Relaxed structures: P-3m1 TiTe2(0001) on P63mc ZnS(0001)A

4 cells of TiTe2(0001) on 4 of ZnS(0001)A, with [1-210] along [11-20]; the film is strained by +0.4% and +0.4% in the plane and −0.2% along its normal. The learned potential PET-MAD placed the film on the substrate, for up to three pairs of terminations. DFT then relaxed up to 6 Å on each side of the interface, with the rest of the substrate held and the rest of the film rigid, and the same atoms of each slab alone.

The interface (32 S, 16 Te, 8 Ti and 32 Zn atoms), relaxed in r2SCAN+rVV10:
88
Lattice="7.5918 0 0 -3.7959 6.5747 0 0 0 50.4" pbc="T T F"
S 3.794 2.159 7.393
S -1.864 5.505 7.396
S 1.863 5.505 7.396
Zn 3.795 0.009 8.273
Zn 2.279 3.515 8.329
Zn 5.309 3.516 8.327
Zn 3.794 6.139 8.328
S -0.002 0.02 10.592
S 3.795 0.003 10.619
S -1.886 3.282 10.591
S 1.881 3.282 10.591
Zn 1.915 1.089 11.377
Zn 5.675 1.089 11.376
Zn -0.002 4.406 11.376
Zn 3.793 4.386 11.388
S 1.898 1.096 13.709
S 5.694 1.096 13.709
S 0 4.383 13.709
S 3.796 4.383 13.709
Zn 0 0 14.488
Zn 3.796 0 14.488
Zn -1.898 3.287 14.488
Zn 1.898 3.287 14.488
S 0 0 16.811
S 3.796 0 16.811
S -1.898 3.287 16.811
S 1.898 3.287 16.811
Zn 0 2.192 17.59
Zn 3.796 2.192 17.59
Zn -1.898 5.479 17.59
Zn 1.898 5.479 17.59
S 0 2.192 19.921
S 3.796 2.192 19.921
S -1.898 5.479 19.921
S 1.898 5.479 19.921
Zn 0 0 20.701
Zn 3.796 0 20.701
Zn -1.898 3.287 20.701
Zn 1.898 3.287 20.701
S 0 0 23.024
S 3.796 0 23.024
S -1.898 3.287 23.024
S 1.898 3.287 23.024
Zn 1.898 1.096 23.803
Zn 5.694 1.096 23.803
Zn 0 4.383 23.803
Zn 3.796 4.383 23.803
S 0 4.381 26.13
S 3.796 4.415 26.086
S 1.886 1.038 26.157
S 5.706 1.037 26.157
Zn 1.932 3.265 26.787
Zn 5.66 3.264 26.786
Zn 0 6.559 26.99
Zn 3.797 6.535 27.058
S 1.964 3.26 29.071
S 5.629 3.256 29.07
S 3.796 0.009 29.365
S 3.798 6.436 29.441
Zn 0.001 2.12 29.76
Zn 3.796 2.243 30.007
Zn -1.773 5.324 30.213
Zn 1.778 5.331 30.212
S -0.001 3.659 31.42
Te 3.794 2.88 32.811
Te -1.87 6.158 33.033
Te 1.86 6.16 33.04
Te 0 2.8 33.633
Ti 3.794 5.071 34.705
Ti 2.231 1.762 34.786
Ti 5.357 1.761 34.786
Ti -0.02 5.239 34.912
Te -0.008 0.776 36.232
Te -1.967 3.995 36.439
Te 1.946 3.989 36.428
Te 3.794 0.657 36.699
Te -0.017 2.867 39.712
Te 3.779 2.867 39.712
Te -1.915 6.154 39.712
Te 1.881 6.154 39.712
Ti 1.89 1.762 41.413
Ti 5.686 1.762 41.413
Ti -0.008 5.049 41.413
Ti 3.787 5.049 41.413
Te -0.014 0.674 43.123
Te 3.782 0.674 43.123
Te -1.912 3.962 43.123
Te 1.884 3.962 43.123

The strained slab of P-3m1 TiTe2(0001) alone (16 Te and 8 Ti atoms), relaxed in r2SCAN+rVV10:
24
Lattice="7.5918 0 0 -3.7959 6.5747 0 0 0 23.04" pbc="T T F"
Te -0.018 0.747 6.502
Te 3.778 0.748 6.502
Te -1.916 4.035 6.502
Te 1.879 4.034 6.502
Ti -0.025 2.944 8.207
Ti 3.771 2.941 8.208
Ti -1.924 6.229 8.208
Ti 1.873 6.231 8.207
Te 1.876 1.846 9.892
Te 5.672 1.844 9.892
Te -0.022 5.132 9.892
Te 3.774 5.133 9.892
Te -0.025 0.755 13.093
Te 3.771 0.755 13.093
Te -1.923 4.043 13.093
Te 1.873 4.043 13.093
Ti -0.016 2.938 14.794
Ti 3.78 2.938 14.794
Ti -1.914 6.225 14.794
Ti 1.882 6.225 14.794
Te 1.877 1.85 16.504
Te 5.672 1.85 16.504
Te -0.021 5.138 16.504
Te 3.775 5.138 16.504

The interface (32 S, 16 Te, 8 Ti and 32 Zn atoms), relaxed in r2SCAN+rVV10:
88
Lattice="7.5918 0 0 -3.7959 6.5747 0 0 0 50.4" pbc="T T F"
S -1.9 3.336 7.386
S -3.764 6.56 7.385
S -0.039 6.561 7.387
Zn -0.384 1.977 8.315
Zn 4.178 1.977 8.316
Zn -1.901 5.486 8.273
Zn 1.894 5.923 8.317
S 0.001 2.197 10.586
S 3.793 2.196 10.587
S -1.899 5.483 10.628
S 1.897 5.48 10.588
Zn -1.899 3.304 11.379
Zn 1.897 3.291 11.364
Zn -3.784 6.572 11.38
Zn -0.013 6.571 11.38
S 0 0 13.703
S 3.796 0 13.703
S -1.898 3.287 13.703
S 1.898 3.287 13.703
Zn 1.898 1.096 14.482
Zn 5.694 1.096 14.482
Zn 0 4.383 14.482
Zn 3.796 4.383 14.482
S 1.898 1.096 16.813
S 5.694 1.096 16.813
S 0 4.383 16.813
S 3.796 4.383 16.813
Zn 0 0 17.592
Zn 3.796 0 17.592
Zn -1.898 3.287 17.592
Zn 1.898 3.287 17.592
S 0 0 19.916
S 3.796 0 19.916
S -1.898 3.287 19.916
S 1.898 3.287 19.916
Zn 0 2.192 20.695
Zn 3.796 2.192 20.695
Zn -1.898 5.479 20.695
Zn 1.898 5.479 20.695
S 0 2.192 23.026
S 3.796 2.192 23.026
S -1.898 5.479 23.026
S 1.898 5.479 23.026
Zn 0 0 23.805
Zn 3.796 0 23.805
Zn -1.898 3.287 23.805
Zn 1.898 3.287 23.805
S 0.003 0.031 26.143
S 3.79 0.029 26.143
S 1.896 3.243 26.142
S 5.691 3.233 26.086
Zn -0.03 4.387 26.784
Zn 3.822 4.388 26.784
Zn 5.691 1.079 26.992
Zn 1.897 1.056 27.06
S -0.073 4.372 29.073
S 3.859 4.377 29.073
S 5.689 1.14 29.363
S 1.899 0.986 29.457
Zn 1.893 3.249 29.774
Zn -1.904 3.373 30.025
Zn 0.128 6.442 30.218
Zn 3.672 6.455 30.203
S 1.894 4.824 31.415
Te -1.911 4.059 32.816
Te -0.051 0.768 33.048
Te 3.813 0.766 33.041
Te 1.885 3.989 33.642
Ti -1.913 6.26 34.714
Ti -0.349 2.944 34.793
Ti 4.116 2.942 34.792
Ti 1.869 6.427 34.92
Te 1.88 1.96 36.242
Te -0.08 5.178 36.445
Te 3.832 5.174 36.435
Te 5.678 1.844 36.709
Te -0.03 0.765 39.721
Te 3.766 0.765 39.721
Te -1.928 4.053 39.721
Te 1.868 4.053 39.721
Ti -0.021 2.948 41.422
Ti 3.775 2.948 41.422
Ti -1.919 6.235 41.422
Ti 1.877 6.235 41.422
Te 1.871 1.86 43.132
Te 5.667 1.86 43.132
Te -0.026 5.148 43.132
Te 3.769 5.148 43.132
